Relaxed point defects in TaLiAgAuO4 (P2/c)

Each is one defect in a periodic cell, named by the atoms that it adds and removes. Nearby atoms may have rearranged, and its site needn't be the most stable one. Unless it was free, the lattice is the bulk crystal's, which may come from another functional.

O in place of one Au atom (Ag8Au7Li8O33Ta8, charge -2, atomic moments summing to 0.9 μB), loosely relaxed in r2SCAN:
64
Lattice="5.1259 -6.1206 5.1779 5.1259 6.1206 5.1779 -2.8341 0 10.2274" pbc="T T T"
O 0.128 0.748 3.218
Au 2.233 -2.212 3.903
Ag 2.184 0.838 3.861
O 4.199 -2.15 4.325
O 4.142 4.008 4.402
O 4.214 0.707 4.526
O -0.573 -0.62 5.749
O 6.014 -3.75 6.109
Li 4.698 -2.222 6.419
Ag 1.503 -0.811 6.403
Ta 4.779 0.924 6.427
Au 1.471 2.33 6.352
Li 4.66 3.886 6.375
Ta 4.797 -5.11 6.47
O 3.351 -3.892 6.82
O 3.439 2.255 6.787
O 3.564 -0.626 7.09
O 5.357 0.718 8.34
O -1.301 0.798 8.315
O 5.38 -2.195 8.624
Ag 0.871 0.884 8.692
O 5.379 3.971 8.655
Au 0.823 -2.158 8.989
Ag 7.366 0.901 9.018
Ta 4.007 5.258 9.005
Li 4.052 -3.758 9.067
Au 7.322 -2.168 9.107
Ta 4.11 -0.816 9.053
Li 4.208 2.32 9.159
O 2.786 -2.154 9.389
O 2.749 3.912 9.404
O 2.97 0.779 9.517
O 9.378 0.803 9.707
O -2.036 -0.563 10.876
O 0.979 1.035 10.922
O 4.529 -0.616 10.952
O 4.618 -3.857 11.139
O 4.507 2.228 11.137
Ta 2.963 0.987 11.52
Ta 3.274 -5.188 11.583
Li 3.4 -2.23 11.611
Ag 0.011 -0.952 11.614
Ag 6.558 -0.72 11.644
Au 6.476 2.251 11.586
Li 3.523 3.855 11.728
Ag 0.096 2.76 11.796
O 1.998 -3.828 11.898
O 2.181 -0.738 12.239
O 8.626 -0.621 12.279
O 2.185 2.549 12.305
O 3.798 0.726 13.458
O 3.968 -2.247 13.747
O 3.98 4.076 13.786
Ag 5.859 0.875 14.117
Ta 2.574 5.335 14.095
Li 2.73 -3.745 14.234
Au 5.916 -2.233 14.191
Ta 2.742 -0.841 14.172
Li 2.749 2.392 14.156
O 7.92 0.708 14.816
O 3.18 -0.584 16.047
O 3.202 2.31 16.229
Au 5.162 2.307 16.66
O 7.226 -0.586 17.397

Li in place of one O atom (Ag8Au8Li9O31Ta8, charge +1), loosely relaxed in r2SCAN:
64
Lattice="5.1259 -6.1206 5.1779 5.1259 6.1206 5.1779 -2.8341 0 10.2274" pbc="T T T"
O 0.177 0.683 3.19
Au 2.213 -2.266 3.847
Ag 2.237 0.645 3.926
O 4.182 -2.217 4.272
O 4.194 3.946 4.35
O 4.264 0.674 4.562
O -0.484 -0.634 5.749
Li 4.442 -2.325 6.196
O 5.982 -3.823 6.272
Ta 4.725 -5.304 6.391
Au 1.535 2.28 6.364
Li 4.702 3.819 6.369
Ag 1.6 -0.814 6.49
Ta 4.832 0.906 6.453
O 3.422 -3.907 6.845
O 3.479 2.188 6.824
O 3.741 -0.754 7.17
Li 5.786 -3.656 8.217
O -1.214 0.736 8.316
O 5.282 0.826 8.427
O 5.376 3.91 8.607
Li 3.142 -3.893 8.74
Au 0.9 -2.194 8.987
Ag 0.834 0.86 8.982
Ag 7.379 0.982 8.993
Li 4.052 2.344 8.988
Au 6.891 -1.848 9.149
Ta 4.245 -0.756 9.116
Ta 4.086 5.229 9.051
O 2.926 -2.127 9.385
O 2.78 3.902 9.436
O 2.901 0.674 9.639
O 9.429 0.735 9.668
O -1.948 -0.616 10.865
O 4.566 -0.632 11.041
O 4.695 -3.834 11.15
O 4.616 2.269 11.183
Li 3.376 -2.277 11.53
Ag 0.087 -0.795 11.526
Li 3.319 3.858 11.529
Ta 3.445 -5.178 11.598
Ta 3.303 0.963 11.601
Au 0.026 2.307 11.622
Au 6.571 2.271 11.593
Ag 6.584 -0.797 11.77
O 2.092 -3.867 11.926
O 2.002 2.278 11.963
O 2.127 -0.645 12.198
O 8.677 -0.661 12.281
O 3.839 0.727 13.504
O 3.975 -2.216 13.743
O 4.04 3.941 13.773
Li 2.644 -3.8 14.056
Ta 2.677 -0.885 14.116
Ta 2.631 5.186 14.098
Au 5.934 -2.281 14.205
Ag 5.858 0.745 14.247
Li 2.689 2.356 14.21
O 7.933 0.647 14.853
O 3.21 -0.642 16.007
O 3.284 2.237 16.269
Au 5.253 2.296 16.681
Ag 5.211 -0.846 16.829
O 7.307 -0.662 17.372

Li in place of one O atom (Ag8Au8Li9O31Ta8, charge +3), loosely relaxed in r2SCAN:
64
Lattice="5.1259 -6.1206 5.1779 5.1259 6.1206 5.1779 -2.8341 0 10.2274" pbc="T T T"
O 0.138 0.737 3.206
Au 2.208 -2.273 3.791
Ag 2.258 0.729 3.832
O 4.176 -2.248 4.223
O 4.302 0.645 4.557
O -0.517 -0.645 5.699
O 6.036 -3.761 6.206
Li 4.526 -2.323 6.191
Ta 4.818 -5.211 6.417
Ag 1.521 -0.858 6.377
Ta 4.879 0.844 6.417
Li 4.822 3.8 6.446
Au 1.613 2.251 6.451
O 3.399 -3.917 6.678
O 3.558 2.148 6.905
O 3.597 -0.744 7.07
O -1.235 0.752 8.308
O 5.375 0.432 8.382
Li 2.805 -3.996 8.45
O 5.372 3.922 8.55
Au 1.016 -2.199 8.992
Ta 3.797 -0.612 9.028
Ag 7.406 0.608 9.021
Ag 0.713 0.96 9.005
Li 4.095 2.425 9.003
Ta 4.062 5.232 8.968
Au 7.447 -2.497 9.19
O 3.083 -2.364 9.35
Li 5.05 -3.793 9.363
O 2.762 3.914 9.401
O 2.725 0.785 9.637
O 9.431 0.662 9.683
O 4.588 -0.597 10.826
O -1.871 -0.555 10.884
O 4.596 2.286 11.047
O 4.78 -3.89 11.205
Au 6.559 2.263 11.403
Ag 0.141 -0.8 11.54
Ag 6.637 -0.826 11.508
Li 3.311 3.874 11.461
Ta 3.421 -5.227 11.576
Li 3.483 -2.305 11.553
Ta 3.36 0.991 11.674
Au 0.032 2.377 11.651
O 2.141 -3.863 11.924
O 2.016 2.262 11.973
O 2.192 -0.647 12.152
O 8.676 -0.634 12.236
O 3.881 0.744 13.512
O 3.999 -2.189 13.673
O 4.177 4.007 13.803
Li 2.541 -3.833 13.96
Au 5.938 -2.258 14.142
Ta 2.649 -0.929 14.087
Ta 2.736 5.216 14.138
Ag 5.858 0.66 14.292
Li 2.944 2.384 14.311
O 1.602 3.83 14.66
O 7.94 0.68 14.829
O 3.213 -0.729 15.998
O 3.343 2.171 16.334
Au 5.303 2.259 16.726
Ag 5.236 -0.861 16.786
O 7.326 -0.677 17.399

Li in place of one O atom (Ag8Au8Li9O31Ta8, charge -1), loosely relaxed in r2SCAN:
64
Lattice="5.1259 -6.1206 5.1779 5.1259 6.1206 5.1779 -2.8341 0 10.2274" pbc="T T T"
O 0.184 0.701 3.169
Au 2.193 -2.254 3.842
Ag 2.305 0.87 3.8
O 4.155 -2.205 4.307
O 4.49 3.787 4.538
O 4.3 0.723 4.603
O -0.559 -0.618 5.701
O 5.986 -3.789 6.07
Ag 1.493 -0.774 6.307
Ta 4.77 -5.217 6.386
Li 4.575 -2.315 6.428
Li 4.784 3.842 6.448
Ta 4.841 0.924 6.506
Au 1.625 2.289 6.479
O 3.345 -3.963 6.687
O 3.574 2.276 6.949
O 3.54 -0.634 6.966
O -1.278 0.769 8.32
Li 2.887 -3.754 8.533
O 5.133 0.588 8.456
O 5.349 3.937 8.599
O 4.208 -2.517 8.846
Au 1.121 -1.83 8.934
Au 7.255 -2.305 9.017
Ta 3.66 -0.796 8.961
Ag 0.677 1.031 9.049
Li 4.025 2.347 9.045
Ta 4.034 5.268 8.957
Ag 7.272 0.586 9.061
Li 5.242 -3.838 9.42
O 2.731 3.971 9.421
O 9.387 0.674 9.675
O 2.685 0.891 9.694
O 4.293 -0.678 10.855
O -1.901 -0.576 10.866
O 4.571 2.263 11.105
O 4.766 -3.932 11.28
Ag 6.537 -0.939 11.392
Ag 0.098 -0.804 11.509
Au 6.513 2.22 11.472
Ta 3.38 -5.217 11.61
Ta 3.264 0.965 11.603
Au -0.002 2.377 11.595
Li 3.429 3.877 11.62
Li 3.617 -2.325 11.738
O 2.161 -3.771 11.93
O 1.978 2.287 12.005
O 8.66 -0.635 12.246
O 2.052 -0.577 12.294
O 3.867 0.721 13.507
O 4.031 3.953 13.584
O 3.949 -2.152 13.71
Li 2.548 -3.814 14.056
Ta 2.696 5.131 14.14
Au 5.904 -2.184 14.167
Ta 2.616 -0.855 14.171
Ag 5.875 0.769 14.206
Li 2.893 2.382 14.25
O 7.949 0.758 14.807
O 3.174 -0.669 16.068
O 3.366 2.195 16.375
Au 5.323 2.308 16.718
Ag 5.184 -0.852 16.862
O 7.277 -0.627 17.39

Li in place of one O atom (Ag8Au8Li9O31Ta8, charge +2, atomic moments summing to 0.7 μB), loosely relaxed in r2SCAN:
64
Lattice="5.1259 -6.1206 5.1779 5.1259 6.1206 5.1779 -2.8341 0 10.2274" pbc="T T T"
O 0.143 0.758 3.207
Au 2.212 -2.26 3.801
Ag 2.271 0.829 3.826
O 4.179 -2.249 4.237
O 4.3 0.65 4.558
O -0.507 -0.65 5.704
O 6.048 -3.789 6.124
Li 4.557 -2.334 6.204
Ta 4.834 -5.217 6.414
Ag 1.542 -0.844 6.379
Ta 4.879 0.853 6.422
Li 4.801 3.799 6.428
Au 1.617 2.239 6.464
O 3.411 -3.919 6.681
O 3.565 2.149 6.915
O 3.623 -0.752 7.081
O -1.233 0.728 8.312
O 5.361 0.515 8.392
Li 2.839 -4.002 8.461
O 5.379 3.929 8.549
Au 1 -2.209 8.99
Ta 3.864 -0.638 9.038
Ag 7.405 0.647 9.027
Ag 0.726 0.925 9.014
Li 4.09 2.419 8.996
Ta 4.071 5.242 8.972
Au 7.274 -2.331 9.103
Li 5.098 -3.749 9.378
O 3.069 -2.361 9.354
O 2.774 3.916 9.399
O 2.757 0.742 9.627
O 9.439 0.656 9.68
O -1.894 -0.594 10.886
O 4.572 -0.602 10.869
O 4.609 2.285 11.047
O 4.771 -3.902 11.216
Au 6.57 2.261 11.417
Ag 6.646 -0.865 11.52
Ag 0.127 -0.794 11.543
Li 3.309 3.865 11.45
Ta 3.426 -5.234 11.592
Li 3.475 -2.315 11.561
Au 0.05 2.346 11.59
Ta 3.382 0.977 11.672
O 2.136 -3.873 11.947
O 2.029 2.244 11.938
O 2.179 -0.644 12.164
O 8.686 -0.629 12.249
O 3.879 0.746 13.519
O 3.997 -2.182 13.673
O 4.155 3.987 13.807
Li 2.564 -3.84 13.98
Au 5.944 -2.258 14.138
Ta 2.644 -0.925 14.091
Ta 2.693 5.183 14.137
Ag 5.858 0.66 14.307
Li 2.899 2.379 14.298
O 1.546 3.813 14.63
O 7.943 0.676 14.836
O 3.207 -0.724 15.999
O 3.343 2.179 16.318
Au 5.302 2.258 16.73
Ag 5.224 -0.887 16.81
O 7.327 -0.694 17.389

Li in place of one Ta atom (Ag8Au8Li9O32Ta7, charge -4), loosely relaxed in r2SCAN:
64
Lattice="5.1259 -6.1206 5.1779 5.1259 6.1206 5.1779 -2.8341 0 10.2274" pbc="T T T"
O 0.196 0.629 3.343
Au 2.196 -2.287 3.849
Ag 2.224 0.833 3.821
O 4.173 -2.215 4.268
O 4.173 3.854 4.352
O 4.257 0.678 4.539
O -0.556 -0.675 5.768
Li 4.752 -2.565 6.441
Ag 1.482 -0.868 6.407
Au 1.479 2.266 6.431
Li 4.773 -5.162 6.459
Ta 4.785 0.904 6.461
Li 4.779 3.879 6.465
O 3.452 2.196 6.841
O 3.449 -3.797 7.001
O 3.532 -0.644 7.088
O -1.237 0.663 8.32
O 5.294 0.669 8.382
O 5.361 3.842 8.559
O 5.358 -2.202 8.67
Li 4.03 -3.931 8.783
Au 0.67 -2.226 8.938
Ta 4.117 5.316 8.871
Ta 4.009 -0.921 8.999
Ag 0.795 0.864 8.999
Au 7.339 -2.282 9.066
Ag 7.343 0.823 9.064
Li 4.076 2.38 9.069
O 2.654 -2.149 9.444
O 2.833 3.876 9.546
O 9.365 0.649 9.566
O 2.857 0.705 9.648
O -1.861 -0.834 10.829
O 4.559 -0.69 10.922
O 4.642 -3.887 11.214
O 4.704 2.185 11.16
Au -0.005 2.266 11.492
Ta 3.359 -5.29 11.57
Li 3.351 -2.348 11.563
Ag 0.101 -0.765 11.559
Ag 6.606 -0.765 11.584
Ta 3.374 0.934 11.576
Au 6.717 2.269 11.647
Li 3.357 3.907 11.571
O 2.069 -3.889 11.903
O 2.011 2.166 11.969
O 2.148 -0.686 12.209
O 8.573 -0.841 12.303
O 3.859 0.694 13.503
O 3.856 3.884 13.579
O 4.037 -2.147 13.71
Ta 2.666 -0.923 14.13
Ag 5.931 0.86 14.12
Li 2.636 2.38 14.082
Au 6.022 -2.227 14.207
Ta 2.573 5.323 14.259
Li 2.689 -3.936 14.374
O 7.954 0.669 14.823
O 3.172 -0.645 16.038
O 3.254 -3.79 16.162
O 3.254 2.219 16.278
Ag 5.21 -0.872 16.748
Au 5.231 2.266 16.682
O 7.256 -0.663 17.352

Li in place of one Ta atom (Ag8Au8Li9O32Ta7, charge -3, atomic moments summing to 0.9 μB), loosely relaxed in r2SCAN:
64
Lattice="5.1259 -6.1206 5.1779 5.1259 6.1206 5.1779 -2.8341 0 10.2274" pbc="T T T"
O 0.205 0.623 3.327
Ag 2.224 0.821 3.839
Au 2.195 -2.288 3.851
O 4.17 -2.217 4.275
O 4.173 3.855 4.347
O 4.263 0.675 4.536
O -0.56 -0.666 5.764
Li 4.763 -5.249 6.443
Li 4.751 -2.476 6.439
Ag 1.482 -0.845 6.4
Au 1.478 2.269 6.441
Ta 4.786 0.912 6.459
Li 4.768 3.871 6.458
O 3.452 2.202 6.838
O 3.47 -3.772 6.981
O 3.538 -0.649 7.081
O -1.245 0.676 8.326
O 5.294 0.668 8.38
O 5.36 3.841 8.569
O 5.365 -2.207 8.659
Li 4.08 -3.933 8.791
Au 0.676 -2.231 8.923
Ta 4.123 5.313 8.884
Ta 4.018 -0.92 8.994
Ag 0.798 0.842 8.984
Ag 7.343 0.809 9.049
Au 7.341 -2.278 9.075
Li 4.081 2.374 9.073
O 2.659 -2.158 9.409
O 2.826 3.874 9.548
O 9.354 0.646 9.584
O 2.859 0.699 9.648
O -1.861 -0.814 10.83
O 4.562 -0.699 10.923
O 4.647 -3.885 11.217
O 4.725 2.171 11.176
Au -0.012 2.279 11.496
Ta 3.353 -5.275 11.572
Li 3.349 -2.345 11.554
Ag 0.102 -0.789 11.56
Ag 6.596 -0.796 11.604
Ta 3.375 0.92 11.573
Au 6.73 2.268 11.642
Li 3.353 3.911 11.575
O 2.065 -3.876 11.905
O 1.994 2.154 11.952
O 2.151 -0.689 12.209
O 8.553 -0.814 12.318
O 3.873 0.685 13.498
O 3.862 3.888 13.576
O 4.033 -2.169 13.747
Ta 2.666 -0.924 14.132
Ag 5.934 0.832 14.132
Li 2.638 2.377 14.082
Au 6.015 -2.247 14.234
Li 2.629 -3.932 14.348
Ta 2.575 5.322 14.255
O 7.954 0.681 14.818
O 3.174 -0.65 16.04
O 3.243 -3.764 16.175
O 3.256 2.224 16.277
Ag 5.211 -0.826 16.749
Au 5.23 2.276 16.677
O 7.252 -0.653 17.355

Ag in place of one O atom (Ag9Au8Li8O31Ta8, charge +1), loosely relaxed in r2SCAN:
64
Lattice="5.1259 -6.1206 5.1779 5.1259 6.1206 5.1779 -2.8341 0 10.2274" pbc="T T T"
O 0.187 0.656 3.187
Au 2.198 -2.255 3.857
Ag 2.262 0.916 3.88
O 4.16 -2.242 4.311
O 4.274 0.667 4.601
O -0.52 -0.645 5.737
Li 4.605 -2.329 6.291
Ta 4.809 -5.243 6.439
Ag 1.544 -0.823 6.436
Ta 4.856 0.872 6.471
Au 1.591 2.235 6.539
Li 4.827 3.808 6.473
O 3.404 -3.93 6.766
O 3.55 2.169 6.955
O 3.637 -0.737 7.155
O -1.241 0.702 8.343
O 5.341 0.64 8.441
Li 2.804 -3.934 8.56
O 5.365 3.908 8.594
Au 0.881 -2.204 9.007
Ag 7.4 0.768 9.034
Li 4.056 2.387 9.022
Ta 4.062 5.232 9.01
Ag 5.163 -3.211 9.094
Au 7.46 -2.156 9.096
Ta 4.002 -0.687 9.102
Ag 0.75 0.886 9.051
O 2.878 -2.246 9.447
O 2.761 3.911 9.438
O 2.797 0.677 9.675
O 9.424 0.655 9.706
O -1.917 -0.625 10.896
O 4.559 -0.599 10.993
O 4.599 2.289 11.106
O 4.733 -3.894 11.346
Au 6.563 2.261 11.482
Li 3.323 3.865 11.511
Ta 3.404 -5.22 11.619
Li 3.42 -2.293 11.624
Ag 6.644 -0.876 11.566
Ag 0.1 -0.789 11.577
Au 0.039 2.321 11.553
Ta 3.361 0.971 11.692
O 2.011 2.246 11.946
O 2.108 -3.871 11.987
O 2.141 -0.639 12.224
O 8.679 -0.657 12.277
O 3.847 0.749 13.557
O 3.963 -2.171 13.732
O 4.064 3.939 13.749
Li 2.67 -3.828 14.119
Ta 2.608 -0.91 14.138
Ta 2.678 5.198 14.141
Au 5.924 -2.251 14.178
Ag 5.848 0.671 14.301
Li 2.881 2.376 14.324
O 1.568 3.811 14.669
O 7.94 0.681 14.852
O 3.181 -0.704 16.042
O 3.198 -3.842 16.277
O 3.321 2.197 16.327
Au 5.28 2.275 16.748
Ag 5.211 -0.862 16.8
O 7.3 -0.683 17.404

Ag in place of one O atom (Ag9Au8Li8O31Ta8, charge +3), loosely relaxed in r2SCAN:
64
Lattice="5.1259 -6.1206 5.1779 5.1259 6.1206 5.1779 -2.8341 0 10.2274" pbc="T T T"
O 0.066 0.793 3.215
Au 2.165 -2.25 3.841
Ag 2.215 0.741 3.852
O 4.134 -2.231 4.258
O 4.249 0.654 4.623
O 4.514 3.797 4.664
O -0.542 -0.627 5.743
O 5.957 -3.782 6.042
Li 4.481 -2.329 6.203
Ta 4.738 -5.22 6.43
Ag 1.488 -0.858 6.416
Ta 4.844 0.821 6.474
Au 1.597 2.211 6.606
Li 4.849 3.786 6.588
O 3.355 -3.903 6.714
O 3.548 2.114 7.037
O 3.556 -0.765 7.11
O 5.368 0.342 8.416
O -1.265 0.729 8.384
Li 3.127 -4.011 8.585
O 5.33 3.956 8.602
Au 7.967 -2.489 8.683
Au 0.996 -2.238 9.024
Ag 7.369 0.565 9.049
Ag 0.692 0.895 9.037
Li 3.969 2.466 9.041
Ta 4.031 5.279 9.018
Ta 3.765 -0.621 9.057
Ag 5.529 -3.124 9.348
O 3.025 -2.347 9.443
O 2.72 3.964 9.432
O 2.709 0.813 9.642
O 9.378 0.611 9.709
O 4.524 -0.569 10.883
O -1.889 -0.531 10.932
O 4.551 2.316 11.104
O 4.752 -3.886 11.353
Au -0.044 2.31 11.426
Au 6.519 2.274 11.471
Li 3.243 3.885 11.46
Ta 3.395 -5.212 11.633
Li 3.43 -2.285 11.634
Ag 0.113 -0.803 11.571
Ag 6.585 -0.839 11.554
Ta 3.324 1.004 11.703
O 1.924 2.245 11.866
O 2.124 -3.854 12.011
O 2.142 -0.627 12.191
O 8.633 -0.63 12.276
O 3.817 0.792 13.554
O 3.953 -2.149 13.693
O 4.155 3.992 13.843
Li 2.6 -3.804 14.094
Ta 2.592 -0.905 14.121
Au 5.895 -2.204 14.161
Ag 5.861 0.791 14.214
Ta 2.734 5.214 14.186
Li 3.09 2.411 14.481
O 7.888 0.682 14.909
O 3.182 -0.731 16.02
O 3.333 2.14 16.447
Ag 5.251 -0.747 16.673
Au 5.293 2.256 16.815
O 7.31 -0.692 17.456

Ag in place of one O atom (Ag9Au8Li8O31Ta8, charge +2, atomic moments summing to 0.8 μB), loosely relaxed in r2SCAN:
64
Lattice="5.1259 -6.1206 5.1779 5.1259 6.1206 5.1779 -2.8341 0 10.2274" pbc="T T T"
O 0.172 0.66 3.189
Au 2.197 -2.266 3.847
Ag 2.262 0.858 3.882
O 4.161 -2.241 4.291
O 4.288 0.661 4.601
O -0.521 -0.636 5.731
O 6.026 -3.816 6.101
Li 4.566 -2.322 6.256
Ta 4.798 -5.237 6.436
Ag 1.528 -0.832 6.417
Ta 4.863 0.868 6.468
Au 1.587 2.246 6.517
Li 4.842 3.814 6.48
O 3.402 -3.918 6.76
O 3.542 2.155 6.942
O 3.61 -0.741 7.137
O -1.245 0.722 8.342
O 5.338 0.559 8.438
Li 2.807 -3.968 8.547
O 5.363 3.906 8.59
Au 0.916 -2.199 9.01
Ag 7.386 0.713 9.043
Ag 0.723 0.928 9.036
Li 4.077 2.396 9.026
Ta 4.059 5.224 9.007
Ag 5.195 -3.226 9.098
Au 7.518 -2.247 9.133
Ta 3.868 -0.634 9.09
O 2.929 -2.29 9.446
O 2.758 3.905 9.437
O 9.412 0.654 9.712
O 2.746 0.751 9.677
O -1.895 -0.598 10.899
O 4.561 -0.591 10.931
O 4.596 2.29 11.106
O 4.735 -3.871 11.315
Au 6.559 2.268 11.477
Li 3.319 3.87 11.518
Ta 3.403 -5.215 11.608
Li 3.424 -2.291 11.622
Ag 6.627 -0.852 11.553
Ag 0.113 -0.784 11.583
Au 0.028 2.343 11.598
Ta 3.356 0.983 11.702
O 2.115 -3.864 11.971
O 2.005 2.251 11.977
O 2.157 -0.639 12.213
O 8.666 -0.651 12.271
O 3.858 0.747 13.556
O 3.973 -2.176 13.733
O 4.098 3.963 13.758
Li 2.659 -3.82 14.109
Ta 2.618 -0.914 14.137
Au 5.927 -2.256 14.181
Ta 2.705 5.212 14.15
Ag 5.845 0.663 14.316
Li 2.905 2.378 14.335
O 1.6 3.809 14.695
O 7.929 0.667 14.859
O 3.184 -0.717 16.048
O 3.328 2.19 16.351
Ag 5.213 -0.857 16.808
Au 5.284 2.271 16.759
O 7.301 -0.673 17.417

Ag in place of one Ta atom (Ag9Au8Li8O32Ta7, charge -4), loosely relaxed in r2SCAN:
64
Lattice="5.1259 -6.1206 5.1779 5.1259 6.1206 5.1779 -2.8341 0 10.2274" pbc="T T T"
O 0.244 0.582 3.558
Au 2.213 -2.291 3.848
Ag 2.28 0.821 3.858
O 4.188 -2.205 4.272
O 4.158 3.842 4.352
O 4.3 0.69 4.529
O -0.578 -0.727 5.802
Li 4.752 -2.44 6.442
Ag 1.476 -0.856 6.41
Au 1.472 2.258 6.429
Ag 4.738 -5.145 6.469
Ta 4.792 0.924 6.462
Li 4.782 3.857 6.464
O 3.448 2.199 6.832
O 3.532 -0.621 7.076
O 3.338 -3.523 7.151
O -1.234 0.644 8.31
O 5.262 0.677 8.389
O 5.377 3.826 8.551
O 5.341 -2.196 8.67
Li 4.029 -3.902 8.898
Ta 4.115 5.264 8.925
Au 0.654 -2.231 8.958
Ta 3.964 -0.934 8.986
Ag 7.298 0.809 9.029
Ag 0.785 0.859 9
Au 7.321 -2.287 9.069
Li 4.082 2.347 9.075
O 2.624 -2.135 9.519
O 2.837 0.693 9.649
O 2.842 3.836 9.587
O -1.804 -0.912 10.76
O 4.555 -0.697 10.903
O 4.694 2.159 11.125
O 4.637 -3.907 11.197
Au 0.042 2.338 11.47
Ta 3.358 -5.312 11.567
Li 3.352 -2.351 11.565
Ag 0.122 -0.766 11.557
Ag 6.577 -0.781 11.588
Ta 3.376 0.905 11.577
Li 3.356 3.858 11.566
Au 6.664 2.343 11.675
O 2.078 -3.907 11.919
O 2.02 2.137 11.994
O 2.151 -0.692 12.228
O 8.499 -0.953 12.377
O 3.885 0.682 13.499
O 3.847 3.843 13.543
O 4.065 -2.138 13.633
Ta 2.708 -0.936 14.14
Ag 5.945 0.858 14.124
Li 2.633 2.344 14.079
Au 6.037 -2.237 14.193
Ta 2.578 5.271 14.201
Li 2.688 -3.911 14.262
O 7.961 0.657 14.82
O 3.353 -3.529 16.019
O 3.181 -0.622 16.045
O 3.263 2.231 16.282
Ag 5.216 -0.857 16.744
Au 5.24 2.266 16.692
O 7.272 -0.711 17.314
O 6.501 0.617 19.576

Ag in place of one Ta atom (Ag9Au8Li8O32Ta7, charge -3, atomic moments summing to 0.9 μB), loosely relaxed in r2SCAN:
64
Lattice="5.1259 -6.1206 5.1779 5.1259 6.1206 5.1779 -2.8341 0 10.2274" pbc="T T T"
O 0.257 0.596 3.591
Au 2.211 -2.289 3.849
Ag 2.289 0.822 3.876
O 4.183 -2.21 4.278
O 4.159 3.848 4.34
O 4.305 0.693 4.529
O -0.575 -0.726 5.818
Li 4.756 -2.404 6.443
Ag 1.48 -0.842 6.412
Au 1.475 2.272 6.434
Ag 4.754 -5.198 6.456
Ta 4.789 0.922 6.462
Li 4.773 3.864 6.463
O 3.452 2.211 6.826
O 3.429 -3.658 7.094
O 3.534 -0.644 7.074
O -1.242 0.657 8.313
O 5.253 0.682 8.39
O 5.373 3.831 8.564
O 5.347 -2.198 8.658
Li 4.07 -3.902 8.922
Au 0.665 -2.235 8.943
Ta 3.988 -0.923 8.994
Ag 0.79 0.845 8.982
Ag 7.283 0.808 9.003
Ta 4.14 5.274 8.97
Au 7.323 -2.283 9.066
Li 4.092 2.349 9.079
O 2.642 -2.157 9.453
O 2.838 3.851 9.546
O 2.841 0.693 9.652
O -1.869 -0.807 10.783
O 4.556 -0.702 10.915
O 4.64 -3.895 11.203
O 4.714 2.16 11.15
Ag 0.102 -0.78 11.54
Au 0.009 2.279 11.486
Ta 3.354 -5.285 11.571
Li 3.352 -2.342 11.561
Ag 6.597 -0.786 11.606
Ta 3.375 0.905 11.575
Li 3.353 3.866 11.568
Au 6.7 2.287 11.656
O 2.074 -3.89 11.921
O 2.001 2.141 11.97
O 2.149 -0.696 12.215
O 8.569 -0.798 12.358
O 3.881 0.682 13.496
O 3.852 3.859 13.573
O 4.048 -2.156 13.707
Ta 2.686 -0.923 14.132
Ag 5.939 0.842 14.14
Li 2.626 2.348 14.075
Li 2.644 -3.908 14.232
Au 6.027 -2.241 14.208
Ta 2.564 5.28 14.17
O 7.964 0.667 14.829
O 3.27 -3.67 16.072
O 3.17 -0.651 16.051
O 3.259 2.234 16.286
Ag 5.214 -0.837 16.738
Au 5.236 2.277 16.687
O 7.272 -0.711 17.305
O 6.48 0.624 19.543

Ta in place of one O atom (Ag8Au8Li8O31Ta9, charge +1), loosely relaxed in r2SCAN:
64
Lattice="5.1259 -6.1206 5.1779 5.1259 6.1206 5.1779 -2.8341 0 10.2274" pbc="T T T"
O 0.157 0.771 3.235
Au 2.296 -2.33 3.879
Ag 2.249 0.886 3.901
O 4.318 0.689 4.6
O -0.494 -0.622 5.791
Li 4.683 -2.375 6.244
Ta 4.884 -5.222 6.447
Ag 1.526 -0.893 6.359
Ta 4.937 0.884 6.445
Li 4.803 3.796 6.409
Au 1.625 2.109 6.535
O 3.474 -3.952 6.748
O 3.607 -0.853 6.877
O 3.572 2.127 6.956
O -1.244 0.741 8.271
O 5.12 0.557 8.427
Li 3.416 -4.094 8.613
O 5.456 3.828 8.688
Ta 3.523 -0.628 8.755
Au 0.915 -2.255 8.947
Li 4.103 2.337 9.042
Ta 4.197 5.199 9.025
Au 7.316 -2.363 9.073
Ag 0.662 0.918 9.075
Ag 7.237 0.525 9.205
O 2.993 -2.414 9.384
O 2.853 3.94 9.453
O 9.424 0.626 9.718
O 2.673 0.944 9.688
Ta 5.119 -2.225 10.268
O 4.172 -0.679 10.874
O -1.873 -0.646 10.857
O 4.758 -3.938 11.112
O 4.649 2.193 11.174
Li 2.499 -2.143 11.385
Au 6.622 2.178 11.53
Ta 3.302 -5.314 11.587
Ta 3.253 1.008 11.626
Au 0.102 2.362 11.614
Li 3.468 3.85 11.609
Ag 6.902 -0.984 11.693
Ag 0.033 -0.725 11.653
O 2.111 -3.862 11.964
O 2.074 2.391 12.098
O 8.918 -0.718 12.304
O 2.012 -0.557 12.288
O 3.868 0.706 13.496
O 4.071 3.978 13.681
O 4.021 -2.176 13.758
Li 2.714 -3.804 14.091
Ta 2.707 -0.896 14.147
Ag 5.928 0.722 14.088
Au 6.005 -2.221 14.175
Li 2.764 2.345 14.178
Ta 2.662 5.192 14.159
O 1.424 -2.257 14.494
O 1.55 3.809 14.621
O 7.946 0.617 14.846
O 3.217 -0.697 16.064
O 3.281 -3.858 16.237
O 3.329 2.252 16.291
Au 5.278 2.253 16.707
Ag 5.215 -0.88 16.816
O 7.286 -0.675 17.381
